Relaxed point defects in AlGaTe2 (R3m)

Each is one defect in a periodic cell, named by the atoms that it adds and removes. Nearby atoms may have rearranged, and its site needn't be the most stable one. Unless it was free, the lattice is the bulk crystal's, which may come from another functional.

One Ga vacancy (Al12Ga11Te24, charge -1), loosely relaxed in r2SCAN+rVV10:
47
Lattice="-8.1486 2.3523 -8.561 -2.0372 -8.2331 -8.561 -10.1858 1.1762 8.561" pbc="T T T"
Al -10.178 -5.881 -15.694
Te -12.056 -4.795 -13.81
Te -8.31 -4.807 -13.78
Te -14.267 -3.523 -9.889
Te -10.19 -3.536 -9.911
Te -6.144 -3.539 -9.948
Te -3.896 -7.15 -9.458
Te -8.146 0.23 -9.428
Al -16.292 -4.713 -8.614
Al -12.226 -4.688 -8.611
Al -8.152 -4.703 -8.642
Al -10.187 -1.205 -8.623
Ga -4.072 -4.642 -6.157
Ga -10.209 -1.227 -6.156
Ga -6.049 -1.22 -6.156
Ga -16.25 -4.732 -6.145
Ga -12.222 -4.7 -6.12
Ga -8.139 -4.699 -6.146
Ga -14.262 -1.181 -6.118
Te -8.131 0.172 -5.241
Te -12.217 -0.008 -4.862
Te -8.135 -7.035 -4.841
Te -14.26 -3.527 -4.826
Te -10.17 -3.549 -4.83
Te -6.123 -3.545 -4.823
Te -2.02 -3.511 -4.841
Te -16.296 0.001 -4.835
Te -4.055 -0.005 -4.826
Te -6.126 1.187 -1.357
Te -8.143 -2.351 -1.325
Te -4.081 -2.357 -1.31
Te -12.228 -2.34 -1.314
Te -14.258 1.173 -1.332
Te -10.187 1.184 -1.296
Te -10.41 -6.007 -0.855
Al -14.296 -3.501 -0.07
Al -10.184 -3.519 -0.053
Al -6.108 -3.529 -0.052
Al -16.29 -0.034 -0.07
Al -8.135 -0.001 -0.056
Al -4.101 0.014 -0.074
Al -12.236 0.003 -0.05
Ga -10.175 -3.49 2.413
Ga -12.215 0.009 2.437
Ga -8.129 0.002 2.435
Ga -4.124 -0.016 2.393
Te -10.17 1.178 3.711

One Ga vacancy (Al12Ga11Te24, charge -3), relaxed in r2SCAN+rVV10:
47
Lattice="-8.1486 2.3523 -8.561 -2.0372 -8.2331 -8.561 -10.1858 1.1762 8.561" pbc="T T T"
Al -10.409 -5.924 -15.311
Te -8.256 -4.766 -13.57
Te -12.228 -4.673 -13.306
Te -4.102 -7.019 -10.065
Te -14.265 -3.514 -9.853
Te -8.124 0.029 -9.896
Te -10.184 -3.532 -9.846
Te -6.093 -3.533 -9.831
Al -4.08 -4.859 -8.663
Al -10.061 -1.115 -8.651
Al -6.203 -1.148 -8.654
Al -12.224 -4.687 -8.609
Al -8.136 -4.705 -8.619
Al -16.365 -4.648 -8.631
Ga -4.069 -4.801 -6.165
Ga -16.319 -4.68 -6.158
Ga -10.099 -1.161 -6.168
Ga -6.147 -1.163 -6.178
Ga -14.237 -1.146 -6.153
Ga -12.221 -4.696 -6.13
Ga -8.142 -4.707 -6.141
Te -8.131 -7.073 -4.9
Te -14.256 -3.494 -4.88
Te -10.179 -3.527 -4.867
Te -6.087 -3.533 -4.912
Te -2.047 -3.541 -4.893
Te -16.288 -0.019 -4.85
Te -12.174 0.024 -4.919
Te -8.123 0.017 -4.878
Te -4.092 0.005 -4.887
Te -12.23 -2.36 -1.265
Te -8.143 -2.357 -1.309
Te -4.038 -2.323 -1.274
Te -14.268 1.187 -1.275
Te -10.198 1.171 -1.268
Te -6.109 1.153 -1.245
Te -10.309 -5.94 -1.145
Al -10.169 -3.604 -0.069
Al -6.085 -3.504 -0.063
Al -3.893 0.083 -0.092
Al -12.254 -0.01 -0.035
Al -8.147 -0.023 -0.038
Ga -10.176 -3.56 2.407
Ga -12.234 -0.002 2.437
Ga -8.148 -0.024 2.435
Ga -3.954 0.065 2.404
Te -10.182 1.175 3.698

One Ga vacancy (Al12Ga11Te24, charge -2, atomic moments summing to 0.5 μB), loosely relaxed in r2SCAN+rVV10:
47
Lattice="-8.1486 2.3523 -8.561 -2.0372 -8.2331 -8.561 -10.1858 1.1762 8.561" pbc="T T T"
Al -10.134 -5.912 -15.383
Te -12.122 -4.747 -13.66
Te -8.221 -4.754 -13.622
Te -14.256 -3.522 -9.871
Te -10.202 -3.546 -9.892
Te -6.148 -3.524 -9.943
Te -4.028 -7.07 -9.753
Te -8.155 0.162 -9.561
Al -16.32 -4.676 -8.618
Al -12.227 -4.698 -8.603
Al -8.147 -4.699 -8.647
Al -10.15 -1.191 -8.636
Al -6.161 -1.2 -8.64
Ga -8.125 -4.704 -6.155
Ga -4.085 -4.678 -6.194
Ga -10.186 -1.218 -6.166
Ga -6.069 -1.227 -6.166
Ga -16.251 -4.714 -6.148
Ga -12.209 -4.706 -6.116
Ga -14.247 -1.175 -6.134
Te -8.124 0.068 -5.074
Te -8.135 -7.05 -4.87
Te -2.035 -3.533 -4.87
Te -12.205 0.016 -4.89
Te -10.157 -3.553 -4.844
Te -6.109 -3.552 -4.836
Te -14.241 -3.518 -4.836
Te -16.278 0.009 -4.845
Te -4.062 -0.006 -4.846
Te -4.067 -2.354 -1.303
Te -12.232 -2.346 -1.297
Te -8.144 -2.346 -1.318
Te -14.28 1.182 -1.297
Te -10.209 1.174 -1.285
Te -6.148 1.183 -1.335
Te -10.356 -5.966 -0.962
Al -14.317 -3.555 -0.113
Al -10.176 -3.549 -0.062
Al -6.101 -3.518 -0.06
Al -8.151 -0.002 -0.053
Al -4.051 0.049 -0.117
Al -12.259 -0.006 -0.045
Ga -10.16 -3.5 2.407
Ga -12.221 -0.002 2.438
Ga -8.141 0.004 2.431
Ga -4.083 0.009 2.356
Te -10.179 1.172 3.718

One Al vacancy (Al11Ga12Te24, charge -1), loosely relaxed in r2SCAN+rVV10:
47
Lattice="-8.1486 2.3523 -8.561 -2.0372 -8.2331 -8.561 -10.1858 1.1762 8.561" pbc="T T T"
Ga -10.038 -5.979 -15.433
Te -12.048 -4.807 -13.766
Te -8.226 -4.769 -13.583
Te -6.167 -3.49 -9.879
Te -14.276 -3.52 -9.827
Te -10.21 -3.519 -9.839
Te -4.043 -7.048 -9.723
Te -8.164 0.254 -9.374
Al -12.237 -4.689 -8.553
Al -8.16 -4.697 -8.599
Al -10.179 -1.181 -8.558
Al -6.144 -1.178 -8.556
Al -16.317 -4.677 -8.544
Ga -4.059 -4.677 -6.156
Ga -16.245 -4.721 -6.063
Ga -12.208 -4.712 -6.06
Ga -8.13 -4.702 -6.1
Ga -14.253 -1.184 -6.078
Ga -10.181 -1.218 -6.076
Ga -6.05 -1.234 -6.074
Te -8.108 0.072 -5.022
Te -8.118 -7.05 -4.821
Te -10.16 -3.558 -4.779
Te -6.091 -3.577 -4.789
Te -14.236 -3.521 -4.777
Te -2.026 -3.53 -4.81
Te -16.279 0.011 -4.788
Te -12.214 0.009 -4.833
Te -4.044 -0.013 -4.774
Te -4.08 -2.355 -1.255
Te -8.158 -2.345 -1.271
Te -10.206 1.194 -1.254
Te -6.157 1.194 -1.306
Te -12.225 -2.314 -1.241
Te -14.281 1.197 -1.237
Te -10.417 -5.988 -0.812
Al -14.315 -3.531 -0.08
Al -4.065 0.057 -0.091
Al -10.19 -3.527 0.004
Al -6.114 -3.517 -0.01
Al -12.244 0.024 0.016
Al -8.156 0.01 -0.013
Ga -4.097 -0.013 2.387
Ga -10.157 -3.509 2.484
Ga -12.197 0.008 2.5
Ga -8.13 0.003 2.478
Te -10.154 1.171 3.782

One Al vacancy (Al11Ga12Te24, charge -3), loosely relaxed in r2SCAN+rVV10:
47
Lattice="-8.1486 2.3523 -8.561 -2.0372 -8.2331 -8.561 -10.1858 1.1762 8.561" pbc="T T T"
Ga -10.211 -5.879 -15.472
Te -12.201 -4.708 -13.398
Te -8.182 -4.726 -13.448
Te -4.055 -7.056 -9.816
Te -14.247 -3.518 -9.802
Te -10.193 -3.541 -9.811
Te -6.11 -3.528 -9.821
Te -8.138 0.062 -9.742
Al -4.109 -4.792 -8.579
Al -12.22 -4.702 -8.554
Al -8.137 -4.696 -8.572
Al -16.347 -4.646 -8.564
Al -6.197 -1.171 -8.577
Al -10.095 -1.15 -8.59
Ga -4.095 -4.758 -6.095
Ga -16.313 -4.668 -6.087
Ga -12.205 -4.708 -6.076
Ga -8.124 -4.698 -6.085
Ga -14.236 -1.162 -6.09
Ga -10.113 -1.169 -6.11
Ga -6.153 -1.184 -6.099
Te -12.186 0.023 -4.865
Te -8.132 0.031 -4.873
Te -8.148 -7.054 -4.822
Te -14.234 -3.515 -4.816
Te -10.17 -3.534 -4.819
Te -6.101 -3.532 -4.803
Te -2.04 -3.549 -4.83
Te -16.277 0.009 -4.812
Te -4.091 0.006 -4.831
Te -12.227 -2.36 -1.201
Te -8.141 -2.339 -1.243
Te -4.052 -2.335 -1.229
Te -14.279 1.187 -1.209
Te -10.214 1.165 -1.234
Te -6.131 1.18 -1.243
Te -10.245 -5.914 -1.139
Al -10.162 -3.6 -0.005
Al -6.09 -3.512 -0.004
Al -12.257 -0.01 0.023
Al -8.151 0.003 0.007
Al -3.997 0.07 -0.035
Ga -4.022 0.06 2.449
Ga -10.162 -3.566 2.473
Ga -12.24 -0.012 2.496
Ga -8.146 0.004 2.483
Te -10.192 1.169 3.756

One Al vacancy (Al11Ga12Te24, charge -2, atomic moments summing to 0.6 μB), loosely relaxed in r2SCAN+rVV10:
47
Lattice="-8.1486 2.3523 -8.561 -2.0372 -8.2331 -8.561 -10.1858 1.1762 8.561" pbc="T T T"
Ga -10.177 -5.895 -15.469
Te -8.216 -4.751 -13.55
Te -12.146 -4.741 -13.554
Te -6.13 -3.529 -9.859
Te -14.248 -3.523 -9.821
Te -10.194 -3.543 -9.833
Te -3.988 -7.088 -9.65
Te -8.144 0.131 -9.585
Al -16.327 -4.662 -8.571
Al -12.221 -4.699 -8.557
Al -8.144 -4.697 -8.58
Al -4.116 -4.739 -8.59
Al -10.132 -1.179 -8.587
Al -6.163 -1.189 -8.58
Ga -16.276 -4.69 -6.091
Ga -12.212 -4.71 -6.07
Ga -8.129 -4.699 -6.085
Ga -4.089 -4.703 -6.108
Ga -14.249 -1.174 -6.082
Ga -10.159 -1.208 -6.107
Ga -6.105 -1.204 -6.098
Te -8.135 0.072 -4.99
Te -8.143 -7.045 -4.802
Te -14.239 -3.52 -4.793
Te -10.173 -3.55 -4.795
Te -6.108 -3.538 -4.785
Te -2.03 -3.528 -4.822
Te -16.28 0.011 -4.798
Te -12.2 0.008 -4.848
Te -4.074 0.005 -4.805
Te -8.14 -2.331 -1.259
Te -6.139 1.186 -1.271
Te -12.226 -2.347 -1.224
Te -4.063 -2.342 -1.236
Te -14.267 1.183 -1.227
Te -10.206 1.177 -1.248
Te -10.311 -5.938 -1.008
Al -10.165 -3.56 -0.008
Al -6.099 -3.52 -0.009
Al -12.242 -0.002 0.015
Al -8.151 0.009 0.002
Al -4.041 0.057 -0.039
Ga -4.074 0.027 2.44
Ga -10.159 -3.529 2.472
Ga -12.224 0.005 2.493
Ga -8.136 0.008 2.487
Te -10.178 1.171 3.768

One Te vacancy (Al12Ga12Te23, charge +2), relaxed in r2SCAN+rVV10:
47
Lattice="-8.1486 2.3523 -8.561 -2.0372 -8.2331 -8.561 -10.1858 1.1762 8.561" pbc="T T T"
Te -12.224 -4.702 -13.331
Te -4.116 -7.048 -9.87
Te -14.231 -3.513 -9.868
Te -8.166 -0.038 -9.865
Te -10.184 -3.54 -9.809
Te -6.131 -3.535 -9.829
Al -16.25 -4.723 -8.675
Al -12.221 -4.696 -8.558
Al -10.195 -1.192 -8.564
Al -8.15 -4.704 -8.539
Ga -15.873 -4.92 -6.223
Ga -8.584 2.097 -6.223
Ga -12.177 -4.695 -6.072
Ga -8.13 -4.692 -6.063
Ga -4.076 -4.716 -6.114
Ga -14.258 -1.172 -6.114
Ga -10.22 -1.202 -6.077
Ga -6.115 -1.172 -6.116
Te -8.146 -7.039 -4.77
Te -2.036 -3.556 -4.783
Te -14.258 -3.5 -4.768
Te -10.168 -3.526 -4.768
Te -6.076 -3.507 -4.813
Te -16.285 -0.001 -4.786
Te -12.239 -0.004 -4.803
Te -8.142 -0.009 -4.769
Te -4.087 0.007 -4.785
Te -12.25 -2.347 -1.298
Te -8.134 -2.325 -1.296
Te -14.265 1.156 -1.3
Te -6.12 1.199 -1.266
Te -10.204 -5.894 -1.19
Te -4.075 -2.344 -1.25
Te -10.197 1.179 -1.231
Al -10.185 -3.49 -0.111
Al -0.072 -0.04 -0.115
Al -14.275 -3.535 -0.032
Al -6.117 -3.527 -0.032
Al -16.306 -0.004 -0.034
Al -12.238 -0.012 -0.016
Al -8.139 0.013 -0.008
Al -4.095 0.012 -0.008
Ga -10.169 -3.069 2.336
Ga -12.193 0.009 2.477
Ga -4.12 -0.008 2.482
Ga -8.119 0.05 2.475
Te -10.171 1.186 3.759

One Te vacancy (Al12Ga12Te23, charge -2), loosely relaxed in r2SCAN+rVV10:
47
Lattice="-8.1486 2.3523 -8.561 -2.0372 -8.2331 -8.561 -10.1858 1.1762 8.561" pbc="T T T"
Ga -10.022 -5.422 -14.641
Te -12.278 -4.612 -13.424
Te -4.102 -7.001 -9.852
Te -14.221 -3.508 -9.885
Te -6.13 -3.52 -9.853
Te -8.166 0.033 -9.889
Te -10.176 -3.521 -9.841
Al -16.274 -4.735 -8.632
Al -12.221 -4.707 -8.598
Al -8.147 -4.697 -8.562
Al -14.23 -1.184 -8.553
Al -10.182 -1.135 -8.622
Al -4.119 -4.687 -8.519
Ga -16.353 -4.367 -6.154
Ga -12.181 -4.679 -6.124
Ga -8.141 -4.662 -6.084
Ga -18.217 -2.665 -6.092
Ga -14.242 -1.136 -6.071
Ga -10.127 -1.034 -6.137
Ga -6.128 -1.023 -6.147
Ga -4.108 -4.571 -6.044
Te -8.168 -7.059 -4.856
Te -14.186 -3.509 -4.858
Te -2.033 -3.531 -4.861
Te -10.159 -3.431 -4.871
Te -16.405 -0.19 -4.912
Te -4.149 0.231 -4.885
Te -8.108 0.258 -4.922
Te -6.165 -3.371 -4.834
Te -12.189 0.058 -4.837
Te -10.179 -5.968 -1.425
Te -4.092 -2.332 -1.324
Te -14.231 1.117 -1.342
Te -6.163 1.173 -1.251
Te -10.193 1.141 -1.229
Te -12.139 -2.435 -1.067
Te -8.244 -2.442 -1.102
Al -16.312 0.039 -0.071
Al -12.227 -7.02 0.001
Al -4.073 0.011 -0.047
Al -12.247 -0.014 0.052
Al -8.17 -0.045 0.055
Al -10.183 -3.825 0.249
Ga -4.074 0.045 2.432
Ga -8.198 -0.132 2.527
Ga -12.3 0.021 2.527
Te -10.198 1.2 3.715

One Te vacancy (Al12Ga12Te23, charge -4), loosely relaxed in r2SCAN+rVV10:
47
Lattice="-8.1486 2.3523 -8.561 -2.0372 -8.2331 -8.561 -10.1858 1.1762 8.561" pbc="T T T"
Ga -10.195 -5.897 -14.664
Te -12.264 -4.646 -13.331
Te -8.138 -4.79 -13.242
Te -6.132 -3.423 -9.803
Te -3.996 -7.048 -9.734
Te -14.339 -3.529 -9.671
Te -10.193 -3.434 -9.746
Te -8.123 0.172 -9.703
Al -8.135 -4.627 -8.555
Al -12.26 -4.634 -8.526
Al -16.851 -4.33 -8.474
Al -10.13 -1.058 -8.502
Ga -4.093 -4.714 -6.175
Ga -16.283 -4.769 -6.073
Ga -8.137 -4.695 -6.072
Ga -14.224 -1.193 -6.098
Ga -6.093 -1.149 -6.061
Ga -12.208 -4.696 -6.046
Ga -10.172 -1.159 -6.02
Te -16.439 -0.131 -5.093
Te -8.189 -7.063 -4.812
Te -10.163 -3.537 -4.756
Te -6.086 -3.529 -4.817
Te -12.229 0.047 -4.779
Te -14.211 -3.516 -4.749
Te -4.03 -0.099 -4.738
Te -8.134 -0.036 -4.736
Te -12.237 -2.257 -1.259
Te -4.044 -2.306 -1.199
Te -10.194 1.245 -1.213
Te -6.101 1.249 -1.223
Te -14.364 1.439 -1.218
Te -8.211 -2.383 -1.143
Al -10.173 -4.677 -0.676
Al -14.224 -3.469 -0.093
Al -12.351 0.084 -0.091
Al -11.674 -6.712 0.031
Al -6.139 -3.495 -0.011
Al -8.138 -0.026 -0.045
Al -16.286 0.116 0.009
Al -4.021 0.084 0.004
Ga -10.165 -4.079 1.894
Ga -12.24 -0.033 2.385
Ga -8.165 -0.03 2.418
Ga -4.066 0.041 2.489
Te -12.075 -2.487 3.418
Te -10.196 1.144 3.722

One Te vacancy (Al12Ga12Te23, charge -1, atomic moments summing to 0.5 μB), relaxed in r2SCAN+rVV10:
47
Lattice="-8.1486 2.3523 -8.561 -2.0372 -8.2331 -8.561 -10.1858 1.1762 8.561" pbc="T T T"
Ga -9.941 -5.44 -14.65
Te -12.227 -4.648 -13.41
Te -4.083 -7.016 -9.815
Te -14.243 -3.518 -9.842
Te -10.183 -3.514 -9.807
Te -6.139 -3.525 -9.849
Te -8.153 0.046 -9.821
Al -16.35 -4.666 -8.642
Al -12.224 -4.714 -8.574
Al -6.134 -1.173 -8.581
Al -10.19 -1.132 -8.582
Al -8.148 -4.693 -8.535
Al -4.117 -4.678 -8.529
Ga -12.206 -4.71 -6.099
Ga -8.134 -4.687 -6.055
Ga -4.112 -4.629 -6.051
Ga -16.473 -4.36 -6.142
Ga -18.27 -2.236 -6.102
Ga -14.236 -1.157 -6.089
Ga -6.129 -1.092 -6.102
Ga -10.146 -1.046 -6.098
Te -1.954 -3.667 -4.896
Te -14.258 -3.523 -4.866
Te -10.171 -3.453 -4.852
Te -16.424 -0.223 -4.923
Te -8.088 0.246 -4.907
Te -4.129 0.186 -4.906
Te -8.163 -7.098 -4.848
Te -6.136 -3.43 -4.781
Te -12.217 0.036 -4.802
Te -10.184 -5.926 -1.513
Te -4.076 -2.336 -1.322
Te -14.256 1.155 -1.257
Te -10.195 1.16 -1.256
Te -12.186 -2.404 -1.158
Te -8.212 -2.401 -1.19
Te -6.141 1.188 -1.241
Al -12.159 -6.973 -0.03
Al -6.091 -3.517 -0.012
Al -12.226 -0.018 0.027
Al -8.17 -0.03 0.017
Al -4.071 -0.002 -0.028
Al -10.188 -3.753 0.076
Ga -8.201 -0.128 2.493
Ga -12.237 -0.043 2.503
Ga -4.052 0.01 2.451
Te -10.193 1.159 3.738

One Te vacancy (Al12Ga12Te23, charge -3, atomic moments summing to 0.3 μB), loosely relaxed in r2SCAN+rVV10:
47
Lattice="-8.1486 2.3523 -8.561 -2.0372 -8.2331 -8.561 -10.1858 1.1762 8.561" pbc="T T T"
Ga -10.178 -5.871 -14.686
Te -12.242 -4.66 -13.352
Te -8.139 -4.801 -13.236
Te -4.09 -7.005 -9.784
Te -14.241 -3.526 -9.767
Te -10.17 -3.448 -9.773
Te -6.132 -3.4 -9.818
Te -8.132 0.221 -9.705
Al -12.216 -4.682 -8.554
Al -8.124 -4.653 -8.58
Al -16.578 -4.285 -8.524
Al -10.139 -1.067 -8.525
Ga -4.098 -4.71 -6.16
Ga -16.286 -4.74 -6.08
Ga -12.216 -4.714 -6.075
Ga -8.135 -4.698 -6.099
Ga -14.236 -1.201 -6.118
Ga -6.106 -1.147 -6.074
Ga -10.18 -1.171 -6.042
Te -1.937 -3.625 -5.042
Te -16.393 -0.101 -5.006
Te -8.188 -7.063 -4.842
Te -10.172 -3.551 -4.794
Te -14.214 -3.521 -4.775
Te -6.1 -3.52 -4.826
Te -4.035 -0.068 -4.78
Te -12.236 0.014 -4.789
Te -8.151 -0.008 -4.782
Te -10.191 1.202 -1.252
Te -8.255 -2.472 -1.161
Te -12.19 -2.335 -1.219
Te -4.053 -2.309 -1.229
Te -6.123 1.199 -1.227
Te -14.348 1.438 -1.211
Al -10.137 -4.692 -0.305
Al -14.245 -3.443 -0.08
Al -8.169 -0.094 -0.06
Al -12.325 0.043 -0.096
Al -11.908 -6.629 -0.029
Al -6.132 -3.508 -0.037
Al -16.3 0.139 0.004
Al -4.054 0.052 0.014
Ga -10.176 -3.897 2.139
Ga -12.235 -0.026 2.385
Ga -8.17 -0.039 2.407
Ga -4.058 0.015 2.496
Te -10.191 1.144 3.712

One interstitial Ga atom (Al12Ga13Te24, charge -1), relaxed in r2SCAN+rVV10:
49
Lattice="-8.1486 2.3523 -8.561 -2.0372 -8.2331 -8.561 -10.1858 1.1762 8.561" pbc="T T T"
Te -12.194 -4.761 -13.532
Te -8.211 -4.728 -13.491
Te -4.159 -7.067 -10.041
Te -8.147 -0.125 -9.969
Te -14.247 -3.58 -9.85
Te -6.113 -3.602 -9.867
Te -10.201 -3.522 -9.812
Al -16.291 -4.753 -8.604
Al -12.205 -4.741 -8.587
Al -8.166 -4.735 -8.604
Al -10.21 -1.069 -8.531
Ga -1.937 -6.631 -6.901
Ga -9.553 1.401 -6.879
Ga -4.115 -4.69 -6.164
Ga -6.165 -1.2 -6.169
Ga -12.255 -4.779 -6.112
Ga -16.339 -4.713 -6.135
Ga -8.147 -4.741 -6.12
Ga -10.202 -1.366 -6.071
Ga -14.264 -1.217 -6.129
Te -14.281 -3.563 -4.859
Te -12.234 -0.054 -4.862
Te -8.195 -0.025 -4.945
Te -4.128 -0.024 -4.881
Te -8.143 -7.066 -4.818
Te -10.219 -3.686 -4.796
Te -6.146 -3.526 -4.836
Te -2.071 -3.538 -4.848
Te -16.201 0.022 -4.774
Te -10.119 -5.912 -1.354
Te -12.227 -2.366 -1.31
Te -4.132 -2.408 -1.319
Te -14.255 1.136 -1.298
Te -10.186 1.142 -1.278
Te -6.138 1.142 -1.284
Te -8.234 -2.415 -1.218
Al -14.195 -3.634 -0.062
Al -16.307 -0.076 -0.084
Al -4.022 -0.075 -0.071
Al -6.162 -3.569 -0.045
Al -12.227 -0.036 -0.032
Al -8.148 -0.048 -0.019
Al -10.351 -3.653 0.077
Ga -4.133 -0.07 2.391
Ga -12.262 -0.026 2.443
Ga -10.096 -3.473 2.535
Ga -8.128 -0.015 2.464
Te -10.217 1.111 3.72
Al -10.231 1.127 8.267

One interstitial Ga atom (Al12Ga13Te24, charge -3), loosely relaxed in r2SCAN+rVV10:
49
Lattice="-8.1486 2.3523 -8.561 -2.0372 -8.2331 -8.561 -10.1858 1.1762 8.561" pbc="T T T"
Ga -10.233 -5.837 -14.707
Te -12.212 -4.592 -13.473
Te -8.145 -4.809 -13.393
Te -6.166 -3.476 -9.951
Te -4.089 -7.001 -9.855
Te -14.22 -3.472 -9.795
Te -8.147 0.015 -9.792
Te -10.109 -3.492 -9.721
Al -12.17 -4.668 -8.555
Al -16.332 -4.639 -8.623
Al -7.942 -4.802 -8.455
Al -10.194 -1.123 -8.541
Ga -5.409 -5.422 -6.801
Ga -16.324 -4.799 -6.155
Ga -12.211 -4.733 -6.082
Ga -14.276 -1.205 -6.072
Ga -10.24 -1.137 -6.063
Ga -6.239 -1.044 -6.08
Ga -8.195 -4.636 -6.015
Te -1.981 -3.496 -4.961
Te -4.04 -0.086 -4.976
Te -14.309 -3.583 -4.866
Te -6.066 -3.453 -4.889
Te -10.264 -3.46 -4.76
Te -16.306 -0.055 -4.813
Te -12.283 -0.047 -4.75
Te -8.27 0.093 -4.766
Te -8.059 -6.952 -4.68
Te -12.155 -2.337 -1.457
Te -10.216 -5.81 -1.294
Te -14.324 1.269 -1.335
Te -10.208 1.254 -1.281
Te -8.098 -2.332 -1.249
Te -4.057 -2.219 -1.166
Te -6.271 1.137 -1.115
Al -12.252 -7.019 -0.064
Al -14.21 -3.304 -0.065
Al -6.058 -3.476 0.018
Al -10.192 -3.384 -0.01
Al -16.216 -0.042 0.019
Al -12.339 -0.013 -0.048
Al -4.104 0.279 0.122
Al -8.458 -0.118 0.203
Ga -13.894 -1.257 1.749
Ga -10.808 -0.729 1.818
Ga -10.186 -3.625 2.441
Ga -4.073 -0.018 2.572
Ga -8.017 0.063 2.618
Te -10.186 1.158 3.727

One interstitial Ga atom (Al12Ga13Te24, charge -2, atomic moments summing to 0.5 μB), loosely relaxed in r2SCAN+rVV10:
49
Lattice="-8.1486 2.3523 -8.561 -2.0372 -8.2331 -8.561 -10.1858 1.1762 8.561" pbc="T T T"
Ga -10.233 -5.838 -14.699
Te -8.136 -4.805 -13.408
Te -12.203 -4.645 -13.372
Te -6.217 -3.46 -9.95
Te -4.106 -6.949 -9.822
Te -14.244 -3.476 -9.814
Te -10.159 -3.482 -9.762
Te -8.19 0.063 -9.83
Al -16.321 -4.677 -8.626
Al -12.207 -4.668 -8.564
Al -10.205 -1.117 -8.559
Al -8.055 -4.726 -8.486
Ga -5.277 -5.336 -6.604
Ga -16.316 -4.816 -6.161
Ga -12.221 -4.74 -6.095
Ga -14.259 -1.208 -6.084
Ga -10.228 -1.143 -6.082
Ga -6.244 -1.137 -6.116
Ga -8.185 -4.656 -6.015
Te -4.091 -0.126 -4.969
Te -14.304 -3.59 -4.874
Te -1.946 -3.509 -4.887
Te -10.262 -3.479 -4.797
Te -6.153 -3.459 -4.779
Te -16.275 -0.048 -4.819
Te -12.261 -0.027 -4.786
Te -8.237 0.067 -4.817
Te -8.09 -6.986 -4.693
Te -12.186 -2.386 -1.44
Te -10.201 -5.835 -1.286
Te -8.117 -2.308 -1.25
Te -14.311 1.22 -1.327
Te -10.193 1.243 -1.283
Te -4.075 -2.24 -1.205
Te -6.201 1.175 -1.153
Al -12.268 -6.987 -0.056
Al -12.274 -0.061 -0.098
Al -6.085 -3.48 0.006
Al -10.186 -3.418 -0.013
Al -14.299 -3.228 -0.023
Al -16.312 0.002 -0.033
Al -4.081 0.182 0.087
Al -8.341 -0.051 0.152
Ga -13.72 -1.177 1.784
Ga -10.795 -0.747 1.862
Ga -10.169 -3.607 2.447
Ga -4.063 0.02 2.563
Ga -8.054 0.051 2.603
Te -10.195 1.172 3.739

One interstitial Al atom (Al13Ga12Te24, charge +1), relaxed in r2SCAN+rVV10:
49
Lattice="-8.1486 2.3523 -8.561 -2.0372 -8.2331 -8.561 -10.1858 1.1762 8.561" pbc="T T T"
Ga -10.164 -5.864 -14.687
Te -8.139 -4.71 -13.387
Te -12.218 -4.809 -13.337
Te -4.087 -7.053 -9.851
Te -10.203 -3.524 -9.851
Te -6.157 -3.544 -9.893
Te -14.247 -3.524 -9.839
Te -8.16 0.003 -9.841
Al -16.296 -4.682 -8.606
Al -12.219 -4.705 -8.565
Al -8.176 -4.724 -8.618
Al -10.195 -1.173 -8.587
Ga -4.098 -4.93 -6.124
Ga -16.284 -4.676 -6.131
Ga -12.186 -4.664 -6.083
Ga -8.179 -4.72 -6.145
Ga -14.286 -1.198 -6.097
Ga -10.222 -1.17 -6.105
Ga -6.328 -1.074 -6.114
Te -6.104 -3.518 -4.892
Te -2.059 -3.535 -4.905
Te -4.078 -0.026 -4.894
Te -8.096 -7.039 -4.826
Te -14.259 -3.545 -4.814
Te -10.145 -3.504 -4.806
Te -16.306 -0.006 -4.809
Te -12.259 -0.032 -4.81
Te -8.25 0.072 -4.757
Te -10.188 -5.881 -1.305
Te -12.194 -2.377 -1.314
Te -4.085 -2.357 -1.283
Te -8.132 -2.348 -1.29
Te -14.262 1.21 -1.313
Te -6.117 1.154 -1.289
Te -10.186 1.159 -1.216
Al -14.277 -3.477 -0.076
Al -16.269 -0.026 -0.072
Al -10.158 -3.541 -0.048
Al -6.114 -3.533 -0.014
Al -12.275 -0.038 -0.049
Al -8.134 -0.017 0.003
Al -4.071 -0.011 -0.03
Al -14.264 -1.162 1.695
Ga -10.146 -3.549 2.428
Ga -4.077 -0.054 2.45
Ga -8.09 -0.007 2.483
Ga -12.01 0.114 2.464
Te -10.075 1.234 3.808
Al -10.191 1.182 8.514

One interstitial Al atom (Al13Ga12Te24, charge +3), relaxed in r2SCAN+rVV10:
49
Lattice="-8.1486 2.3523 -8.561 -2.0372 -8.2331 -8.561 -10.1858 1.1762 8.561" pbc="T T T"
Ga -10.199 -5.898 -14.653
Te -8.145 -4.713 -13.357
Te -12.196 -4.687 -13.335
Te -4.068 -7.088 -9.919
Te -10.197 -3.531 -9.859
Te -6.141 -3.54 -9.876
Te -8.174 0.016 -9.911
Te -14.271 -3.535 -9.837
Al -16.294 -4.752 -8.6
Al -12.222 -4.712 -8.574
Al -8.153 -4.705 -8.62
Al -14.426 -1.269 -8.496
Al -10.027 -1.262 -8.522
Ga -4.068 -4.83 -6.233
Ga -6.205 -1.124 -6.224
Ga -8.38 -4.838 -6.118
Ga -12.226 -4.711 -6.088
Ga -16.24 -4.491 -6.104
Ga -14.244 -1.167 -6.031
Ga -10.143 -1.201 -6.047
Te -6.08 -3.527 -4.955
Te -2.084 -3.5 -4.935
Te -4.078 -0.056 -4.914
Te -8.165 -7.077 -4.766
Te -10.209 -3.541 -4.751
Te -12.184 0.021 -4.847
Te -8.121 -0.002 -4.777
Te -14.221 -3.518 -4.747
Te -16.274 0.022 -4.748
Al -4.092 -2.371 -3.621
Te -8.17 -2.353 -1.268
Te -12.222 -2.346 -1.323
Te -14.257 1.182 -1.327
Te -10.152 1.198 -1.319
Te -6.12 1.171 -1.292
Te -10.197 -5.884 -1.209
Te -4.093 -2.36 -0.955
Al -14.264 -3.552 -0.142
Al -16.311 0.009 -0.134
Al -12.196 0.021 -0.119
Al -10.231 -3.504 -0.034
Al -8.156 0.003 -0.011
Al -0.032 -0.022 -0.015
Al -4.059 0.185 0.035
Ga -12.121 0.066 2.351
Ga -9.981 -3.598 2.46
Ga -8.153 -0.011 2.473
Ga -4.056 0.047 2.507
Te -10.176 1.179 3.764
